Relaxed crystal structures

Cs3(O2)2 (P-1), relaxed in r2SCAN+rVV10:
{"group": "P-1", "cell": {"a": 4.234, "b": 7.632, "c": 11.004, "alpha": 77.24, "beta": 84.7, "gamma": 74.68}, "sites": [["Cs", "2i", 0.0133, 0.3244, 0.3511], ["Cs", "2i", 0.2531, 0.8086, 0.3084], ["Cs", "2i", 0.3372, 0.7615, 0.9602], ["O", "2i", 0.1546, 0.345, 0.8494], ["O", "2i", 0.2387, 0.1474, 0.8895], ["O", "2i", 0.3818, 0.9892, 0.5433], ["O", "2i", 0.3966, 0.4541, 0.48]]}
